Relaxed structures: WTeSe on MoTeS

In the stack, the two sheets are strained by up to about 3% to share a cell.

The stack (Mo7S7Se7Te14W7), relaxed in r2SCAN+rVV10:
42
Lattice="8.9612 0 0 -4.4806 7.7607 0 0 0 24.2339" pbc="T T F"
Te 3.84 0.739 7.012
Te 0.64 1.848 7.012
Te 6.401 2.957 7.012
Te 3.2 4.065 7.012
Te 0 5.174 7.012
Te -3.2 6.282 7.013
Te 2.56 7.391 7.012
Mo 0 0 8.891
Mo 5.76 1.108 8.888
Mo 2.561 2.218 8.889
Mo -0.64 3.325 8.888
Mo 5.122 4.435 8.889
Mo 1.92 5.544 8.889
Mo -1.281 6.653 8.889
S 0.644 1.848 10.346
S 6.401 2.953 10.35
S 3.202 4.068 10.346
S -0.003 5.172 10.337
S 2.557 7.393 10.35
S 3.84 0.74 10.351
S -3.201 6.281 10.351
Se 5.432 0.91 13.746
Se 6.07 4.236 13.748
Se 3.512 6.45 13.748
Se -2.249 7.563 13.747
Se -0.335 2.019 13.751
Se 2.87 3.121 13.751
Se 0.312 5.345 13.758
W 0.31 0.17 15.375
W 3.511 1.278 15.377
W 6.71 2.388 15.377
W 0.95 3.495 15.377
W 4.15 4.604 15.376
W -1.611 5.714 15.376
W 1.591 6.823 15.377
Te 5.431 0.909 17.247
Te -0.33 2.018 17.247
Te 2.87 3.126 17.247
Te 6.071 4.236 17.247
Te 0.31 5.344 17.248
Te 3.511 6.453 17.247
Te -2.25 7.561 17.247
